Relaxed point defects in NaS4Nb2Cu (P3m1)

Each is one defect in a periodic cell, named by the atoms that it adds and removes. Nearby atoms may have rearranged, and its site needn't be the most stable one. Unless it was free, the lattice is the bulk crystal's, which may come from another functional.

One Nb vacancy (Cu9Na9Nb17S36, charge +1), loosely relaxed in r2SCAN:
71
Lattice="10.1898 0 0 5.0949 8.8246 0 0 0 13.7659" pbc="T T T"
S 3.401 1.967 1.973
S 6.795 1.969 1.975
S 10.191 1.961 1.963
S 5.099 4.901 1.976
S 8.495 4.904 1.965
S 11.888 4.905 1.959
S 6.792 7.848 1.96
S 10.191 7.847 1.955
S 13.593 7.849 1.954
Nb 5.093 2.941 3.527
Nb 8.496 2.94 3.526
Nb 11.879 2.94 3.519
Nb 6.794 5.886 3.523
Nb 10.188 5.883 3.515
Nb 13.581 5.886 3.516
Nb 5.093 8.823 3.508
Nb 8.486 8.818 3.516
Nb 11.889 8.819 3.513
S 3.391 1.958 5.14
S 6.803 1.953 5.146
S 5.092 4.925 5.149
S 6.781 7.86 5.149
S 13.604 7.856 5.144
S 10.199 1.942 5.152
S 8.51 4.918 5.164
S 11.887 4.918 5.158
S 10.2 7.846 5.153
Cu 5.089 0.992 6.439
Cu 3.403 3.913 6.429
Cu 6.781 3.917 6.401
Cu 1.775 1.011 6.529
Cu 8.451 0.995 6.503
Cu 10.199 3.893 6.46
Cu 5.097 6.851 6.509
Cu 8.479 6.895 6.458
Cu 11.917 6.888 6.47
S 5.085 1.001 8.627
S 3.406 3.907 8.62
S 6.771 3.911 8.598
S 10.188 3.893 8.644
S 8.461 6.882 8.645
S 1.692 0.979 8.685
S 8.456 1.007 8.664
S 5.096 6.82 8.668
S 11.916 6.883 8.652
Nb 3.414 0.07 10.175
Nb 6.776 0.078 10.173
Nb 1.765 2.928 10.176
Nb 5.095 2.946 10.18
Nb 8.413 2.94 10.167
Nb 3.451 5.83 10.172
Nb 6.75 5.818 10.168
Nb 10.192 5.889 10.168
S 5.09 0.99 11.748
S 10.185 3.9 11.711
S 8.467 6.872 11.712
S 11.913 6.879 11.707
S 1.762 1.021 11.762
S 8.409 1.039 11.761
S 3.401 3.913 11.751
S 6.786 3.915 11.765
S 5.102 6.748 11.769
Na 15.274 8.814 13.518
Na 3.37 0.019 13.703
Na 6.811 0.021 13.708
Na 1.698 2.912 13.705
Na 5.095 2.944 13.72
Na 8.491 2.919 13.718
Na 3.421 5.888 13.714
Na 6.776 5.892 13.722
Na 10.193 5.885 13.682

One Nb vacancy (Cu9Na9Nb17S36, charge -1, atomic moments summing to 1.6 μB), relaxed in r2SCAN:
71
Lattice="10.1898 0 0 5.0949 8.8246 0 0 0 13.7659" pbc="T T T"
Na 5.098 8.821 0.107
S 10.182 2.059 1.915
S 8.504 4.915 1.933
S 11.873 4.911 1.942
S 6.861 7.792 1.949
S 13.511 7.797 1.933
S 3.378 1.941 1.987
S 6.786 1.947 1.976
S 5.088 4.898 1.978
S 10.186 7.83 1.954
Nb 5.08 2.926 3.539
Nb 8.501 2.994 3.485
Nb 11.849 2.993 3.499
Nb 6.847 5.858 3.505
Nb 10.185 5.875 3.517
Nb 13.521 5.864 3.504
Nb 8.515 8.758 3.521
Nb 11.847 8.769 3.511
S 10.173 1.95 5.028
S 13.629 7.862 5.028
S 3.351 1.939 5.146
S 6.832 1.947 5.126
S 5.095 4.935 5.117
S 6.795 7.813 5.087
S 8.512 4.893 5.154
S 11.866 4.915 5.155
S 10.2 7.811 5.162
Cu 5.111 0.967 6.415
Cu 3.43 3.936 6.426
Cu 6.716 3.905 6.434
Cu 8.311 6.926 6.446
Cu 12.152 7.007 6.445
Cu 1.382 0.828 6.483
Cu 8.866 0.804 6.526
Cu 10.175 3.652 6.452
Cu 5.08 7.357 6.553
S 1.7 0.974 8.648
S 5.101 0.978 8.622
S 3.405 3.917 8.627
S 6.795 3.917 8.631
S 10.195 3.91 8.626
S 8.492 6.859 8.627
S 11.905 6.864 8.623
S 8.496 0.977 8.663
S 5.1 6.861 8.666
Nb 0.013 0.005 10.212
Nb 3.409 0.001 10.177
Nb 6.802 0 10.182
Nb 1.71 2.942 10.178
Nb 5.106 2.943 10.179
Nb 8.502 2.946 10.184
Nb 3.406 5.885 10.185
Nb 6.808 5.885 10.185
Nb 10.203 5.886 10.155
S 10.197 3.931 11.735
S 8.507 6.859 11.738
S 11.884 6.856 11.738
S 1.708 0.977 11.764
S 5.096 0.974 11.753
S 8.493 0.977 11.768
S 3.4 3.917 11.755
S 6.795 3.918 11.758
S 5.1 6.86 11.768
Na 5.087 2.93 13.725
Na 8.516 2.936 13.709
Na 11.862 2.933 13.713
Na 6.801 5.91 13.717
Na 10.195 5.884 13.689
Na 13.582 5.91 13.717
Na 8.471 8.799 13.724
Na 11.907 8.801 13.719

One Nb vacancy (Cu9Na9Nb17S36, charge -3, atomic moments summing to 1.6 μB), loosely relaxed in r2SCAN:
71
Lattice="10.1898 0 0 5.0949 8.8246 0 0 0 13.7659" pbc="T T T"
Na 0.01 0.002 0.13
S 6.768 1.961 1.935
S 10.181 2.05 1.903
S 5.085 4.892 1.946
S 8.499 4.909 1.899
S 11.868 4.915 1.909
S 6.861 7.797 1.93
S 10.189 7.822 1.908
S 13.524 7.809 1.907
S 3.361 1.936 1.97
Nb 5.07 2.927 3.513
Nb 8.45 2.996 3.462
Nb 11.842 3.016 3.48
Nb 6.843 5.824 3.48
Nb 10.179 5.873 3.499
Nb 13.531 5.852 3.467
Nb 8.545 8.743 3.497
Nb 11.828 8.807 3.462
S 13.616 7.86 4.976
S 3.336 1.932 5.129
S 6.811 1.947 5.113
S 10.16 1.999 5.053
S 5.088 4.927 5.107
S 8.505 4.891 5.147
S 6.839 7.783 5.104
S 11.869 4.934 5.151
S 10.229 7.805 5.163
Cu 5.079 0.999 6.413
Cu 3.421 3.908 6.422
Cu 6.702 3.88 6.435
Cu 1.333 0.793 6.48
Cu 8.847 0.756 6.514
Cu 10.233 3.676 6.49
Cu 8.371 6.962 6.478
Cu 12.245 7.02 6.493
Cu 5.05 7.325 6.527
S 1.694 0.973 8.647
S 5.099 0.981 8.627
S 3.405 3.92 8.632
S 6.796 3.92 8.634
S 10.199 3.921 8.647
S 8.504 6.859 8.645
S 11.906 6.865 8.642
S 8.5 0.979 8.662
S 5.102 6.868 8.664
Nb 0.012 0.005 10.22
Nb 3.406 0.004 10.188
Nb 6.805 0.006 10.195
Nb 1.712 2.941 10.192
Nb 5.105 2.943 10.19
Nb 8.502 2.946 10.195
Nb 3.411 5.885 10.199
Nb 6.806 5.886 10.194
Nb 10.208 5.888 10.182
S 1.707 0.977 11.777
S 5.096 0.977 11.766
S 8.496 0.98 11.781
S 3.401 3.916 11.77
S 6.796 3.919 11.769
S 10.199 3.925 11.753
S 5.104 6.861 11.781
S 8.505 6.86 11.753
S 11.892 6.861 11.758
Na 5.076 2.931 13.737
Na 8.516 2.934 13.732
Na 11.859 2.931 13.734
Na 6.799 5.911 13.737
Na 10.19 5.88 13.701
Na 13.583 5.913 13.734
Na 8.47 8.795 13.74
Na 11.911 8.804 13.734

One Nb vacancy (Cu9Na9Nb17S36, charge -5), loosely relaxed in r2SCAN:
71
Lattice="10.1898 0 0 5.0949 8.8246 0 0 0 13.7659" pbc="T T T"
Na 11.857 2.929 0.002
Na 6.801 5.915 0.003
Na 8.461 8.8 0.006
Na 5.095 8.824 0.141
S 3.38 1.95 1.921
S 6.791 1.961 1.905
S 10.186 2.018 1.907
S 5.095 4.892 1.908
S 8.503 4.911 1.884
S 11.872 4.904 1.874
S 6.831 7.815 1.918
S 10.182 7.83 1.869
S 13.527 7.807 1.879
Nb 8.478 2.993 3.441
Nb 6.828 5.835 3.45
Nb 13.536 5.817 3.439
Nb 11.812 8.802 3.435
Nb 5.088 2.932 3.474
Nb 11.888 3.001 3.456
Nb 10.185 5.879 3.475
Nb 8.548 8.79 3.46
S 13.553 7.817 5.013
S 3.384 1.953 5.11
S 6.81 1.958 5.09
S 10.174 2.044 5.076
S 5.101 4.904 5.094
S 8.496 4.903 5.114
S 11.883 4.928 5.142
S 6.868 7.776 5.097
S 10.213 7.828 5.145
Cu 5.102 1.03 6.42
Cu 3.447 3.895 6.428
Cu 6.726 3.871 6.438
Cu 1.27 0.731 6.483
Cu 8.883 0.717 6.508
Cu 10.214 3.75 6.494
Cu 8.384 6.94 6.491
Cu 12.182 6.998 6.532
Cu 5.058 7.333 6.509
S 1.692 0.973 8.642
S 5.099 0.982 8.639
S 3.402 3.923 8.642
S 6.793 3.919 8.643
S 8.496 0.976 8.657
S 10.193 3.93 8.654
S 5.097 6.866 8.658
S 8.502 6.859 8.655
S 11.895 6.864 8.667
Nb 0.01 0.003 10.222
Nb 3.402 0.006 10.198
Nb 6.803 0.009 10.208
Nb 1.706 2.941 10.198
Nb 5.1 2.943 10.2
Nb 8.498 2.944 10.203
Nb 3.409 5.885 10.211
Nb 6.8 5.887 10.205
Nb 10.201 5.889 10.202
S 1.702 0.979 11.784
S 5.092 0.978 11.778
S 8.497 0.98 11.789
S 3.397 3.915 11.779
S 6.794 3.919 11.779
S 10.194 3.922 11.767
S 5.101 6.863 11.791
S 8.495 6.864 11.77
S 11.892 6.863 11.773
Na 10.196 5.884 13.726
Na 5.083 2.931 13.753
Na 8.521 2.935 13.763
Na 13.576 5.908 13.758
Na 11.904 8.801 13.756

One Nb vacancy (Cu9Na9Nb17S36, charge -2, atomic moments summing to 2.4 μB), loosely relaxed in r2SCAN:
71
Lattice="10.1898 0 0 5.0949 8.8246 0 0 0 13.7659" pbc="T T T"
Na 10.187 0 0.107
S 10.182 2.045 1.913
S 8.495 4.915 1.92
S 11.866 4.907 1.92
S 6.842 7.807 1.943
S 10.174 7.826 1.924
S 13.507 7.798 1.894
S 3.374 1.942 1.977
S 6.778 1.957 1.951
S 5.088 4.889 1.955
Nb 5.077 2.926 3.525
Nb 8.494 2.989 3.472
Nb 11.856 3.001 3.491
Nb 6.834 5.86 3.487
Nb 10.184 5.879 3.503
Nb 13.525 5.853 3.471
Nb 8.525 8.761 3.509
Nb 11.833 8.778 3.472
S 13.628 7.864 4.978
S 3.351 1.939 5.136
S 6.828 1.938 5.114
S 10.168 1.987 5.057
S 5.091 4.929 5.112
S 8.502 4.897 5.13
S 6.826 7.793 5.113
S 11.87 4.937 5.151
S 10.222 7.807 5.158
Cu 5.09 0.996 6.415
Cu 3.423 3.915 6.426
Cu 6.714 3.882 6.429
Cu 1.332 0.797 6.492
Cu 8.847 0.758 6.524
Cu 10.231 3.685 6.476
Cu 8.371 6.964 6.47
Cu 12.251 7.03 6.491
Cu 5.043 7.328 6.539
S 5.099 0.978 8.625
S 3.403 3.918 8.631
S 6.795 3.917 8.629
S 10.196 3.918 8.64
S 8.501 6.857 8.64
S 11.905 6.864 8.64
S 1.695 0.971 8.651
S 8.499 0.977 8.666
S 5.101 6.864 8.668
Nb 0.011 0.003 10.221
Nb 3.407 0.001 10.186
Nb 6.804 0.004 10.193
Nb 1.709 2.941 10.188
Nb 5.104 2.942 10.186
Nb 8.5 2.946 10.192
Nb 3.41 5.884 10.196
Nb 6.807 5.883 10.191
Nb 10.205 5.886 10.176
S 1.706 0.977 11.774
S 5.095 0.975 11.763
S 8.494 0.98 11.779
S 3.4 3.914 11.765
S 6.795 3.918 11.767
S 10.197 3.926 11.75
S 5.103 6.859 11.779
S 8.503 6.858 11.752
S 11.889 6.858 11.752
Na 5.083 2.929 13.727
Na 8.517 2.934 13.719
Na 11.86 2.928 13.723
Na 6.796 5.914 13.728
Na 10.193 5.882 13.692
Na 13.579 5.907 13.717
Na 8.462 8.801 13.729
Na 11.902 8.801 13.718

One Nb vacancy (Cu9Na9Nb17S36, charge -4, atomic moments summing to 0.8 μB), loosely relaxed in r2SCAN:
71
Lattice="10.1898 0 0 5.0949 8.8246 0 0 0 13.7659" pbc="T T T"
Na 15.276 8.815 0.15
S 3.385 1.953 1.936
S 6.778 1.96 1.918
S 10.179 2.026 1.903
S 5.092 4.902 1.933
S 8.51 4.911 1.89
S 11.864 4.893 1.898
S 6.84 7.804 1.933
S 10.172 7.833 1.908
S 13.501 7.791 1.887
Nb 8.464 2.996 3.447
Nb 5.083 2.935 3.497
Nb 11.892 2.985 3.468
Nb 6.856 5.835 3.468
Nb 13.513 5.826 3.461
Nb 10.179 5.865 3.491
Nb 8.532 8.808 3.482
Nb 11.817 8.809 3.454
S 10.164 1.996 5.042
S 13.589 7.841 4.994
S 3.369 1.953 5.141
S 6.82 1.959 5.108
S 5.103 4.927 5.1
S 8.507 4.889 5.133
S 6.84 7.784 5.095
S 11.865 4.912 5.157
S 10.206 7.818 5.15
Cu 5.112 1 6.415
Cu 3.442 3.929 6.428
Cu 6.707 3.881 6.441
Cu 1.344 0.796 6.463
Cu 8.852 0.752 6.507
Cu 10.22 3.666 6.492
Cu 8.363 6.951 6.476
Cu 12.199 6.997 6.49
Cu 5.053 7.33 6.522
S 1.694 0.974 8.642
S 5.101 0.983 8.632
S 3.405 3.923 8.639
S 6.795 3.921 8.642
S 10.196 3.921 8.65
S 8.502 6.859 8.646
S 11.902 6.865 8.646
S 8.5 0.978 8.66
S 5.101 6.87 8.662
Nb 0.011 0.005 10.22
Nb 3.405 0.005 10.189
Nb 6.804 0.007 10.198
Nb 1.711 2.941 10.194
Nb 5.104 2.945 10.195
Nb 8.501 2.945 10.2
Nb 3.411 5.887 10.202
Nb 6.805 5.887 10.199
Nb 10.205 5.889 10.188
S 1.705 0.977 11.779
S 5.095 0.977 11.769
S 8.495 0.979 11.785
S 3.399 3.918 11.773
S 6.797 3.921 11.775
S 10.198 3.926 11.759
S 5.103 6.862 11.785
S 8.504 6.863 11.759
S 11.891 6.861 11.761
Na 5.084 2.938 13.743
Na 8.52 2.935 13.747
Na 10.201 5.889 13.723
Na 13.573 5.902 13.746
Na 11.895 8.799 13.747
Na 11.856 2.927 13.752
Na 6.804 5.915 13.754
Na 8.462 8.8 13.763

One S vacancy (Cu9Na9Nb18S35, charge -2, atomic moments summing to 1.7 μB), relaxed in r2SCAN:
71
Lattice="10.1898 0 0 5.0949 8.8246 0 0 0 13.7659" pbc="T T T"
S 3.381 1.966 1.984
S 6.808 1.962 1.985
S 5.091 4.902 1.998
S 8.495 4.888 1.988
S 11.887 4.884 1.993
S 10.189 7.838 1.988
S 13.594 7.848 1.988
S 6.787 7.85 1.984
S 10.189 1.96 2.097
Nb 3.375 0.012 3.542
Nb 6.808 0.004 3.544
Nb 5.09 2.917 3.549
Nb 6.802 5.885 3.538
Nb 10.189 5.85 3.544
Nb 8.484 2.941 3.607
Nb 11.879 2.928 3.619
Nb 13.569 5.884 3.555
Nb 5.094 8.81 3.596
S 10.19 7.838 5.149
S 3.395 1.946 5.211
S 6.808 1.939 5.205
S 5.11 4.9 5.161
S 8.513 4.909 5.195
S 11.868 4.895 5.214
S 6.809 7.87 5.192
S 13.584 7.882 5.209
Cu 1.228 1.265 6.129
Cu 8.956 1.263 6.146
Cu 10.189 3.393 6.131
Cu 5.101 6.856 6.447
Cu 5.092 0.947 6.463
Cu 3.421 3.949 6.464
Cu 6.81 3.907 6.465
Cu 11.91 6.849 6.451
Cu 8.463 6.855 6.46
S 1.676 0.994 8.529
S 8.518 0.996 8.533
S 10.19 3.896 8.533
S 5.097 0.991 8.635
S 3.407 3.927 8.641
S 6.787 3.927 8.642
S 5.097 6.854 8.635
S 8.487 6.862 8.637
S 11.897 6.86 8.632
Nb 6.823 0.018 10.148
Nb 10.199 0.026 10.137
Nb 8.518 2.937 10.139
Nb 11.875 2.935 10.136
Nb 10.201 5.866 10.15
Nb 3.386 0.022 10.152
Nb 5.102 2.947 10.188
Nb 3.404 5.888 10.186
Nb 6.8 5.889 10.187
S 1.69 0.986 11.73
S 5.099 0.969 11.741
S 8.505 0.985 11.731
S 10.193 3.91 11.731
S 8.504 6.87 11.741
S 11.882 6.87 11.74
S 3.38 3.911 11.756
S 6.812 3.912 11.758
S 5.096 6.882 11.755
Na 3.398 0.004 13.722
Na 6.799 0.002 13.724
Na 10.191 0.018 13.742
Na 5.096 2.938 13.733
Na 8.512 2.93 13.741
Na 11.872 2.931 13.743
Na 6.797 5.883 13.73
Na 10.194 5.875 13.724
Na 13.583 5.882 13.735

One S vacancy (Cu9Na9Nb18S35, charge -1, atomic moments summing to 0.8 μB), relaxed in r2SCAN:
71
Lattice="10.1898 0 0 5.0949 8.8246 0 0 0 13.7659" pbc="T T T"
S 3.402 1.973 1.986
S 6.802 1.966 1.995
S 5.105 4.916 2.026
S 8.485 4.878 2.009
S 11.903 4.897 1.996
S 10.178 7.832 1.992
S 6.765 7.856 2.015
S 13.602 7.856 2.01
S 10.196 1.966 2.078
Nb 6.792 0.002 3.55
Nb 10.193 5.842 3.549
Nb 3.372 0.021 3.55
Nb 10.162 0.036 3.615
Nb 1.712 2.922 3.59
Nb 5.095 2.921 3.571
Nb 8.485 2.888 3.603
Nb 6.802 5.888 3.579
Nb 13.573 5.89 3.582
S 3.387 1.947 5.217
S 6.82 1.92 5.217
S 5.111 4.903 5.186
S 8.549 4.854 5.2
S 11.861 4.874 5.213
S 10.175 7.824 5.158
S 6.793 7.917 5.205
S 13.57 7.91 5.219
Cu 1.253 1.276 6.191
Cu 8.953 1.262 6.206
Cu 10.209 3.392 6.194
Cu 8.426 6.817 6.432
Cu 11.908 6.835 6.441
Cu 5.088 6.869 6.44
Cu 5.089 0.938 6.453
Cu 3.421 3.949 6.465
Cu 6.815 3.907 6.457
S 1.677 0.998 8.537
S 8.519 0.999 8.538
S 10.193 3.895 8.543
S 5.097 0.992 8.625
S 3.406 3.926 8.64
S 6.787 3.924 8.635
S 5.095 6.857 8.627
S 8.482 6.858 8.617
S 11.899 6.858 8.622
Nb 3.388 0.019 10.138
Nb 6.819 0.016 10.136
Nb 10.199 0.024 10.133
Nb 8.516 2.939 10.138
Nb 11.878 2.936 10.139
Nb 10.2 5.869 10.139
Nb 5.103 2.947 10.179
Nb 3.405 5.89 10.176
Nb 6.801 5.889 10.173
S 1.693 0.983 11.723
S 5.097 0.968 11.729
S 8.502 0.983 11.723
S 3.384 3.914 11.749
S 6.811 3.916 11.748
S 10.193 3.914 11.726
S 5.099 6.881 11.745
S 8.502 6.869 11.725
S 11.881 6.87 11.727
Na 3.391 0.001 13.698
Na 10.191 0.021 13.719
Na 5.102 2.948 13.707
Na 8.509 2.931 13.718
Na 11.878 2.933 13.719
Na 3.404 5.888 13.711
Na 6.802 5.889 13.714
Na 10.191 5.874 13.701
Na 11.891 8.824 13.699

One S vacancy (Cu9Na9Nb18S35, charge -3, atomic moments summing to 0.8 μB), relaxed in r2SCAN:
71
Lattice="10.1898 0 0 5.0949 8.8246 0 0 0 13.7659" pbc="T T T"
S 3.386 1.973 1.941
S 6.812 1.956 1.955
S 5.104 4.917 1.956
S 8.487 4.871 1.98
S 11.9 4.878 1.955
S 10.158 7.814 1.985
S 6.764 7.864 1.979
S 13.597 7.866 1.966
S 10.191 1.967 2.127
Nb 6.803 0.007 3.513
Nb 3.325 0.064 3.523
Nb 5.09 2.923 3.504
Nb 10.203 5.764 3.53
Nb 6.802 5.892 3.516
Nb 13.573 5.889 3.516
Nb 1.751 2.944 3.612
Nb 8.445 2.917 3.623
Nb 15.257 8.815 3.626
S 10.167 7.813 5.044
S 5.115 4.903 5.123
S 6.737 1.931 5.187
S 3.466 1.991 5.219
S 8.465 4.93 5.219
S 11.95 4.922 5.229
S 6.808 7.828 5.217
S 13.547 7.837 5.2
Cu 1.249 1.285 5.911
Cu 10.209 3.385 5.855
Cu 8.96 1.279 6.048
Cu 5.076 0.751 6.508
Cu 6.838 3.86 6.48
Cu 3.458 3.963 6.511
Cu 5.071 6.854 6.457
Cu 8.593 6.957 6.507
Cu 11.744 6.96 6.499
S 8.519 0.998 8.545
S 1.69 0.996 8.552
S 10.196 3.911 8.566
S 5.094 6.852 8.645
S 5.1 0.985 8.666
S 3.41 3.926 8.674
S 6.787 3.921 8.656
S 8.495 6.863 8.672
S 11.893 6.861 8.666
Nb 10.203 0.027 10.148
Nb 3.387 0.024 10.183
Nb 6.826 0.019 10.177
Nb 5.105 2.947 10.211
Nb 8.523 2.939 10.156
Nb 11.874 2.934 10.161
Nb 3.406 5.889 10.208
Nb 6.801 5.889 10.201
Nb 10.204 5.865 10.188
S 8.514 0.988 11.747
S 1.685 0.985 11.754
S 5.102 0.972 11.77
S 3.382 3.912 11.779
S 6.817 3.913 11.773
S 10.192 3.906 11.76
S 5.1 6.886 11.769
S 8.498 6.868 11.767
S 11.889 6.872 11.77
Na 3.395 0 13.739
Na 5.101 2.946 13.738
Na 3.4 5.887 13.741
Na 6.801 5.889 13.74
Na 10.191 5.872 13.742
Na 11.883 8.82 13.74
Na 10.189 0.028 13.761
Na 8.514 2.925 13.76
Na 11.868 2.927 13.755

One interstitial Na atom (Cu9Na10Nb18S36, charge +1), loosely relaxed in r2SCAN:
73
Lattice="10.1898 0 0 5.0949 8.8246 0 0 0 13.7659" pbc="T T T"
S 3.36 1.939 1.9
S 6.75 1.943 1.902
S 10.162 1.934 1.877
S 5.033 4.88 1.896
S 8.463 4.88 1.877
S 11.853 4.882 1.894
S 6.744 7.825 1.869
S 10.156 7.826 1.898
S 13.534 7.827 1.897
Nb 8.462 2.909 3.437
Nb 11.841 2.917 3.447
Nb 6.741 5.856 3.425
Nb 10.156 5.851 3.441
Nb 8.433 8.786 3.433
Nb 15.237 8.797 3.445
Nb 5.055 2.921 3.471
Nb 13.528 5.859 3.462
Nb 11.847 8.812 3.462
S 3.347 1.929 5.021
S 6.762 1.977 5.039
S 10.175 1.957 4.996
S 5.055 4.9 5.02
S 8.458 4.896 4.98
S 6.759 7.776 4.981
S 10.133 7.783 5.048
S 13.524 7.81 5.015
S 11.827 4.886 5.117
Cu 3.283 3.84 6.425
Cu 9.996 3.658 6.47
Cu 11.974 6.888 6.451
Cu 5.792 0.513 6.588
Cu 8.38 7.619 6.558
Na 15.246 8.799 6.823
Cu 3.345 1.295 7.146
Cu 7.638 2.363 7.071
Cu 8.005 5.104 7.144
Cu 5.374 5.158 7.183
S 8.425 0.948 8.647
S 1.66 1.025 8.636
S 5.079 0.983 8.649
S 3.341 3.918 8.633
S 6.716 3.859 8.584
S 10.16 3.902 8.635
S 5.032 6.831 8.641
S 11.859 6.843 8.637
S 8.472 6.86 8.615
Nb 3.353 0.006 10.199
Nb 5.05 2.937 10.207
Nb 8.462 2.922 10.203
Nb 11.849 2.936 10.207
Nb 6.758 5.878 10.188
Nb 10.164 5.875 10.181
Nb 13.548 5.878 10.202
Nb 11.863 8.797 10.212
Nb 15.268 8.82 10.198
S 6.755 3.909 11.744
S 8.45 6.853 11.736
S 1.661 0.967 11.766
S 5.052 0.965 11.757
S 8.464 0.957 11.761
S 3.354 3.911 11.764
S 10.141 3.91 11.754
S 5.07 6.849 11.756
S 11.846 6.84 11.763
Na 5.055 2.924 13.701
Na 8.451 2.919 13.696
Na 11.852 2.927 13.699
Na 6.756 5.86 13.693
Na 10.151 5.868 13.694
Na 13.55 5.87 13.699
Na 8.455 8.806 13.698
Na 11.848 8.809 13.7
Na 15.244 8.802 13.696

One interstitial Cu atom (Cu10Na9Nb18S36, charge +1), loosely relaxed in r2SCAN:
73
Lattice="10.1898 0 0 5.0949 8.8246 0 0 0 13.7659" pbc="T T T"
S 3.396 1.959 1.939
S 6.793 1.942 1.968
S 10.186 1.943 1.966
S 5.08 4.914 1.969
S 8.491 4.904 1.967
S 11.9 4.917 1.972
S 10.206 7.849 1.974
S 13.586 7.845 2.004
S 6.777 7.85 1.969
Nb 3.392 0.005 3.51
Nb 6.783 0.001 3.544
Nb 1.703 2.931 3.506
Nb 5.081 2.931 3.509
Nb 8.485 2.917 3.511
Nb 3.395 5.871 3.543
Nb 6.773 5.886 3.513
Nb 10.2 5.887 3.516
Nb 5.097 8.824 3.542
S 3.396 1.959 5.067
S 6.773 2.018 5.144
S 10.212 2.018 5.141
S 5.136 4.852 5.144
S 8.49 4.896 5.089
S 11.859 4.85 5.14
S 6.854 7.833 5.146
S 10.134 7.841 5.146
S 13.592 7.846 5.167
Cu 8.506 0.955 6.508
Cu 6.929 4.01 6.536
Cu 10.092 4.03 6.528
Cu 8.52 6.728 6.525
Cu 5.072 6.869 6.507
Cu 11.918 6.867 6.506
Cu 5.878 0.544 6.64
Cu 0.974 0.565 6.619
Cu 3.407 4.771 6.633
Cu 3.362 2.017 7.306
S 5.097 0.969 8.643
S 1.681 0.964 8.652
S 8.487 0.98 8.694
S 3.393 3.938 8.657
S 6.798 3.925 8.695
S 10.175 3.924 8.691
S 8.487 6.845 8.69
S 5.092 6.86 8.696
S 11.88 6.858 8.693
Nb 6.799 0 10.239
Nb 5.108 2.948 10.221
Nb 8.493 2.941 10.238
Nb 11.88 2.948 10.217
Nb 6.792 5.886 10.238
Nb 10.194 5.886 10.238
Nb 13.589 5.896 10.245
Nb 8.494 8.814 10.214
Nb 15.279 8.823 10.242
S 1.701 0.978 11.778
S 5.086 0.977 11.779
S 8.486 0.973 11.806
S 3.393 3.913 11.781
S 6.783 3.913 11.801
S 10.195 3.913 11.8
S 5.089 6.863 11.809
S 8.489 6.867 11.799
S 11.886 6.864 11.808
Na 1.697 2.937 13.724
Na 5.089 2.937 13.723
Na 8.488 2.938 13.733
Na 6.789 5.881 13.734
Na 10.189 5.881 13.733
Na 13.583 5.885 13.734
Na 8.49 8.82 13.725
Na 11.888 8.82 13.735
Na 15.28 8.822 13.734

One interstitial Cu atom (Cu10Na9Nb18S36, charge -1), loosely relaxed in r2SCAN:
73
Lattice="10.1898 0 0 5.0949 8.8246 0 0 0 13.7659" pbc="T T T"
S 3.433 2.05 1.786
S 6.82 2.031 1.825
S 10.195 2.056 1.823
S 8.473 4.943 1.846
S 11.906 4.966 1.832
S 6.819 7.87 1.792
S 10.211 7.879 1.794
S 13.635 7.9 1.8
S 5.121 4.954 1.855
Nb 0.068 0.073 3.338
Nb 3.397 0.085 3.313
Nb 6.827 0.058 3.335
Nb 1.737 2.995 3.362
Nb 5.122 2.983 3.393
Nb 8.48 3 3.417
Nb 6.803 5.943 3.412
Nb 10.178 5.911 3.379
Nb 13.606 5.944 3.377
S 3.434 2.005 4.91
S 10.174 7.907 4.869
S 13.68 7.951 4.856
S 6.807 1.979 5.033
S 10.23 2.049 4.957
S 8.49 4.984 5.008
S 11.884 4.995 5.01
S 6.879 7.922 4.974
S 5.121 4.956 5.064
Cu 6.925 3.889 6.374
Cu 1.118 0.722 6.488
Cu 3.334 4.327 6.506
Cu 11.802 6.793 6.539
Cu 8.631 7.306 6.505
Cu 4.239 6.723 6.607
Cu 5.455 0.226 6.692
Cu 7.924 0.248 6.665
Cu 11.124 3.328 6.657
Cu 3.327 1.816 7.167
S 1.662 0.934 8.646
S 6.786 3.908 8.578
S 10.195 3.907 8.605
S 5.049 6.856 8.641
S 8.486 6.856 8.631
S 8.464 0.939 8.659
S 5.071 0.97 8.664
S 3.392 3.923 8.653
S 11.855 6.832 8.725
Nb 6.781 5.869 10.149
Nb 8.486 2.933 10.153
Nb 11.868 2.928 10.193
Nb 5.108 2.953 10.177
Nb 10.177 5.863 10.207
Nb 13.565 5.889 10.227
Nb 8.468 8.802 10.203
Nb 11.88 8.797 10.237
Nb 15.254 8.804 10.205
S 6.801 3.923 11.716
S 10.168 3.895 11.741
S 8.458 6.839 11.745
S 1.675 0.968 11.754
S 5.074 0.987 11.755
S 8.476 0.99 11.762
S 3.391 3.907 11.751
S 5.093 6.841 11.757
S 11.859 6.841 11.803
Na 3.4 0.026 13.639
Na 10.194 0.03 13.645
Na 5.116 2.976 13.638
Na 8.489 2.966 13.648
Na 11.891 2.968 13.643
Na 6.784 5.895 13.65
Na 6.797 0.024 13.654
Na 10.166 5.882 13.663
Na 13.594 5.899 13.666
